Relaxed structures: La2Ni3IrGe4

One point defect at a time was put into La2Ni3IrGe4: Ge-on-Ni antisite (5-fold site); Ir-on-Ni antisite (5-fold site); Ni vacancy (4-fold site). The perfect cell has 30 atoms. Its lattice was held, and the atoms relaxed.

La2Ni3IrGe4 (P4mm), relaxed in r2SCAN:
{"group": "P4mm", "cell": {"a": 4.25, "c": 9.748}, "sites": [["Ge", "1a", 0, 0, 0.6318], ["Ge", "1b", 0.5, 0.5, 0.8692], ["Ge", "2c", 0, 0.5, 0.2628], ["Ir", "1b", 0.5, 0.5, 0.1264], ["La", "1a", 0, 0, 0.0007], ["La", "1b", 0.5, 0.5, 0.5041], ["Ni", "1a", 0, 0, 0.3814], ["Ni", "2c", 0, 0.5, 0.7506]]}

La2Ni3IrGe4 (P4mm), relaxed in PBEsol:
{"group": "P4mm", "cell": {"a": 4.216, "c": 9.68}, "sites": [["Ge", "1a", 0, 0, 0.3692], ["Ge", "1b", 0.5, 0.5, 0.1313], ["Ge", "2c", 0, 0.5, 0.7364], ["Ir", "1b", 0.5, 0.5, 0.8748], ["La", "1a", 0, 0, 0.9999], ["La", "1b", 0.5, 0.5, 0.4953], ["Ni", "1a", 0, 0, 0.617], ["Ni", "2c", 0, 0.5, 0.2497]]}

La2Ni3IrGe4 (P4mm), relaxed in r2SCAN+rVV10:
{"group": "P4mm", "cell": {"a": 4.234, "c": 9.716}, "sites": [["Ge", "1a", 0, 0, 0.3685], ["Ge", "1b", 0.5, 0.5, 0.1309], ["Ge", "2c", 0, 0.5, 0.737], ["Ir", "1b", 0.5, 0.5, 0.8739], ["La", "1a", 0, 0, 0.9995], ["La", "1b", 0.5, 0.5, 0.4957], ["Ni", "1a", 0, 0, 0.6183], ["Ni", "2c", 0, 0.5, 0.2495]]}

A neutral Ge-on-Ni antisite (5-fold site) in La2Ni3IrGe4 (P4mm), 30-atom cell, relaxed in r2SCAN:
{"group": "Cmm2", "cell": {"a": 6.011, "b": 18.032, "c": 9.748}, "sites": [["Ge", "2a", 0, 0, 0.3406], ["Ge", "2a", 0, 0, 0.5991], ["Ge", "2b", 0, 0.5, 0.1207], ["Ge", "4c", 0.25, 0.25, 0.7422], ["Ge", "4e", 0, 0.1648, 0.1327], ["Ge", "4e", 0, 0.3321, 0.3716], ["Ge", "8f", 0.2352, 0.4099, 0.7441], ["Ir", "2b", 0, 0.5, 0.8647], ["Ir", "4e", 0, 0.1651, 0.875], ["La", "2a", 0, 0, 0.9972], ["La", "2b", 0, 0.5, 0.4989], ["La", "4e", 0, 0.166, 0.4955], ["La", "4e", 0, 0.3297, 0.0076], ["Ni", "4c", 0.25, 0.25, 0.2523], ["Ni", "4e", 0, 0.329, 0.6182], ["Ni", "8f", 0.2334, 0.416, 0.2479]]}

A neutral Ge-on-Ni antisite (5-fold site) in La2Ni3IrGe4 (P4mm), 30-atom cell, relaxed in PBEsol:
{"group": "Cmm2", "cell": {"a": 5.962, "b": 17.886, "c": 9.68}, "sites": [["Ge", "2a", 0, 0, 0.3386], ["Ge", "2a", 0, 0, 0.5967], ["Ge", "2b", 0, 0.5, 0.1213], ["Ge", "4c", 0.25, 0.25, 0.7421], ["Ge", "4e", 0, 0.165, 0.1335], ["Ge", "4e", 0, 0.3316, 0.3733], ["Ge", "8f", 0.2365, 0.4106, 0.7429], ["Ir", "2b", 0, 0.5, 0.8662], ["Ir", "4e", 0, 0.1648, 0.8765], ["La", "2a", 0, 0, 0.9981], ["La", "2b", 0, 0.5, 0.4978], ["La", "4e", 0, 0.1659, 0.495], ["La", "4e", 0, 0.3297, 0.0074], ["Ni", "4c", 0.25, 0.25, 0.2525], ["Ni", "4e", 0, 0.3291, 0.6177], ["Ni", "8f", 0.2322, 0.4153, 0.2482]]}

A neutral Ge-on-Ni antisite (5-fold site) in La2Ni3IrGe4 (P4mm), 30-atom cell, relaxed in r2SCAN+rVV10:
{"group": "Cmm2", "cell": {"a": 5.988, "b": 17.964, "c": 9.716}, "sites": [["Ge", "2a", 0, 0, 0.3409], ["Ge", "2a", 0, 0, 0.5992], ["Ge", "2b", 0, 0.5, 0.1209], ["Ge", "4c", 0.25, 0.25, 0.742], ["Ge", "4e", 0, 0.1648, 0.1329], ["Ge", "4e", 0, 0.3321, 0.3719], ["Ge", "8f", 0.2354, 0.41, 0.7437], ["Ir", "2b", 0, 0.5, 0.8651], ["Ir", "4e", 0, 0.1651, 0.8753], ["La", "2a", 0, 0, 0.9973], ["La", "2b", 0, 0.5, 0.4986], ["La", "4e", 0, 0.166, 0.4953], ["La", "4e", 0, 0.3297, 0.0075], ["Ni", "4c", 0.25, 0.25, 0.2523], ["Ni", "4e", 0, 0.329, 0.6179], ["Ni", "8f", 0.2335, 0.4159, 0.2481]]}

A neutral Ir-on-Ni antisite (5-fold site) in La2Ni3IrGe4 (P4mm), 30-atom cell, relaxed in r2SCAN:
{"group": "Cmm2", "cell": {"a": 6.011, "b": 18.032, "c": 9.748}, "sites": [["Ge", "2a", 0, 0, 0.3647], ["Ge", "2b", 0, 0.5, 0.1314], ["Ge", "4c", 0.25, 0.25, 0.7355], ["Ge", "4e", 0, 0.1665, 0.1308], ["Ge", "4e", 0, 0.333, 0.368], ["Ge", "8f", 0.2404, 0.4133, 0.741], ["Ir", "2a", 0, 0, 0.6211], ["Ir", "2b", 0, 0.5, 0.8764], ["Ir", "4e", 0, 0.1681, 0.874], ["La", "2a", 0, 0, 0.9948], ["La", "2b", 0, 0.5, 0.4946], ["La", "4e", 0, 0.1664, 0.4944], ["La", "4e", 0, 0.3321, 0.0023], ["Ni", "4c", 0.25, 0.25, 0.2489], ["Ni", "4e", 0, 0.3313, 0.6157], ["Ni", "8f", 0.2489, 0.4165, 0.2482]]}

A neutral Ir-on-Ni antisite (5-fold site) in La2Ni3IrGe4 (P4mm), 30-atom cell, relaxed in PBEsol:
{"group": "Cmm2", "cell": {"a": 5.962, "b": 17.886, "c": 9.68}, "sites": [["Ge", "2a", 0, 0, 0.3636], ["Ge", "2b", 0, 0.5, 0.1323], ["Ge", "4c", 0.25, 0.25, 0.7345], ["Ge", "4e", 0, 0.1667, 0.1311], ["Ge", "4e", 0, 0.3327, 0.3691], ["Ge", "8f", 0.2404, 0.4133, 0.7408], ["Ir", "2a", 0, 0, 0.6195], ["Ir", "2b", 0, 0.5, 0.8777], ["Ir", "4e", 0, 0.1682, 0.875], ["La", "2a", 0, 0, 0.9958], ["La", "2b", 0, 0.5, 0.494], ["La", "4e", 0, 0.1662, 0.4939], ["La", "4e", 0, 0.3321, 0.0025], ["Ni", "4c", 0.25, 0.25, 0.2492], ["Ni", "4e", 0, 0.3314, 0.6145], ["Ni", "8f", 0.2481, 0.416, 0.2483]]}

A neutral Ir-on-Ni antisite (5-fold site) in La2Ni3IrGe4 (P4mm), 30-atom cell, relaxed in r2SCAN+rVV10:
{"group": "Cmm2", "cell": {"a": 5.988, "b": 17.964, "c": 9.716}, "sites": [["Ge", "2a", 0, 0, 0.3649], ["Ge", "2b", 0, 0.5, 0.1315], ["Ge", "4c", 0.25, 0.25, 0.7352], ["Ge", "4e", 0, 0.1664, 0.131], ["Ge", "4e", 0, 0.3331, 0.3681], ["Ge", "8f", 0.24, 0.4131, 0.7409], ["Ir", "2a", 0, 0, 0.6212], ["Ir", "2b", 0, 0.5, 0.8766], ["Ir", "4e", 0, 0.1682, 0.8744], ["La", "2a", 0, 0, 0.9948], ["La", "2b", 0, 0.5, 0.4945], ["La", "4e", 0, 0.1664, 0.4941], ["La", "4e", 0, 0.3321, 0.0026], ["Ni", "4c", 0.25, 0.25, 0.2489], ["Ni", "4e", 0, 0.3312, 0.6151], ["Ni", "8f", 0.2489, 0.4166, 0.2483]]}

A neutral Ni vacancy (4-fold site) in La2Ni3IrGe4 (P4mm), 30-atom cell, relaxed in r2SCAN:
29
Lattice="4.2503 4.2503 0 -8.5006 4.2503 0 0 0 9.7484" pbc="T T T"
La -4.267 4.249 0.08
La -8.484 4.252 0.08
Ge -2.125 2.125 1.181
Ge 2.09 2.224 1.337
Ge -2.09 6.276 1.337
Ni -0.058 2.181 2.433
Ni -2.018 4.139 2.432
Ni 2.018 4.361 2.432
Ni 0.058 6.32 2.433
Ni -4.25 6.375 2.432
Ge -4.155 4.217 3.514
Ge 4.155 4.283 3.514
Ge 0 4.25 3.687
La -6.37 6.348 4.752
La -2.13 6.403 4.752
La -2.125 2.125 4.894
Ni -4.279 4.272 5.958
Ni -4.221 8.479 5.958
Ni 0 4.25 6.119
Ge 0.055 2.073 7.193
Ge -4.305 2.177 7.193
Ge 2.182 4.194 7.191
Ge -6.375 4.25 7.188
Ge -2.182 4.306 7.191
Ge -4.25 6.375 7.184
Ir -2.125 2.125 8.426
Ir -6.347 6.345 8.586
Ir -2.153 6.406 8.586
La 0 4.25 9.67

A neutral Ni vacancy (4-fold site) in La2Ni3IrGe4 (P4mm), 30-atom cell, relaxed in PBEsol:
29
Lattice="4.2159 4.2159 0 -8.4317 4.2159 0 0 0 9.6795" pbc="T T T"
La -4.217 4.221 0.074
La -4.214 8.426 0.074
Ge -2.108 2.108 1.182
Ge 2.068 2.174 1.346
Ge -2.068 6.258 1.346
Ni -0.062 2.177 2.419
Ni -2.004 4.122 2.418
Ni 2.004 4.31 2.418
Ni -4.216 6.324 2.415
Ni 0.062 6.255 2.419
Ge -0.072 0.038 3.482
Ge -4.144 4.178 3.482
Ge 0 4.216 3.679
La -6.313 6.305 4.724
La -2.118 6.342 4.724
La -2.108 2.108 4.849
Ni -4.246 4.237 5.894
Ni -4.186 8.411 5.894
Ni 0 4.216 6.066
Ge 0.05 2.057 7.134
Ge -4.266 2.159 7.134
Ge -6.324 4.216 7.129
Ge 2.162 4.163 7.133
Ge -2.162 4.269 7.133
Ge -4.216 6.324 7.127
Ir -2.108 2.108 8.384
Ir -6.299 6.29 8.539
Ir -2.133 6.358 8.539
La 0 4.216 9.607

A neutral Ni vacancy (4-fold site) in La2Ni3IrGe4 (P4mm), 30-atom cell, relaxed in r2SCAN+rVV10:
29
Lattice="4.2342 4.2342 0 -8.4684 4.2342 0 0 0 9.7157" pbc="T T T"
La -8.454 4.235 0.08
La -4.249 4.233 0.08
Ge -2.117 2.117 1.179
Ge 2.08 2.206 1.338
Ge -2.08 6.262 1.338
Ni -0.06 2.176 2.425
Ni -2.011 4.127 2.425
Ni 2.011 4.341 2.425
Ni 0.06 6.292 2.425
Ni -4.234 6.351 2.423
Ge -4.146 4.2 3.501
Ge 4.146 4.269 3.501
Ge 0 4.234 3.68
La -6.345 6.324 4.736
La -2.124 6.378 4.736
La -2.117 2.117 4.875
Ni -4.264 4.256 5.934
Ni -4.205 8.446 5.934
Ni 0 4.234 6.098
Ge 0.055 2.065 7.167
Ge -4.289 2.169 7.167
Ge -6.351 4.234 7.162
Ge 2.175 4.178 7.165
Ge -2.175 4.291 7.165
Ge -4.234 6.351 7.157
Ir -2.117 2.117 8.401
Ir -6.323 6.32 8.561
Ir -2.146 6.383 8.561
La 0 4.234 9.639
